Relaxed crystal structures

NaYTe2 (R-3m), relaxed in HSE06:
{"group": "R-3m", "cell": {"a": 4.415, "c": 22.51}, "sites": [["Na", "3a", 0, 0, 0], ["Y", "3b", 0, 0, 0.5], ["Te", "6c", 0, 0, 0.2441]]}

Zn3BeTe4 (I-42m), relaxed in HSE06:
{"group": "I-42m", "cell": {"a": 6.021, "c": 12}, "sites": [["Be", "2a", 0, 0, 0], ["Zn", "2b", 0, 0, 0.5], ["Zn", "4d", 0, 0.5, 0.25], ["Te", "8i", 0.2352, 0.2352, 0.1191]]}

NaAlTe2 (I4/mcm), relaxed in PBE:
{"group": "I4/mcm", "cell": {"a": 8.311, "c": 6.874}, "sites": [["Na", "4a", 0, 0, 0.25], ["Al", "4b", 0, 0.5, 0.25], ["Te", "8h", 0.1731, 0.6731, 0]]}

MgTe (P63/mmc), relaxed in PBE:
{"group": "P6_3/mmc", "cell": {"a": 4.234, "c": 6.879}, "sites": [["Mg", "2a", 0, 0, 0], ["Te", "2c", "1/3", "2/3", 0.25]]}

AgYTe2 (P-421m), relaxed in PBE:
{"group": "P-42_1m", "cell": {"a": 7.111, "c": 4.74}, "sites": [["Ag", "2a", 0, 0, 0], ["Y", "2c", 0, 0.5, 0.8066], ["Te", "4e", 0.2016, 0.7016, 0.2892]]}
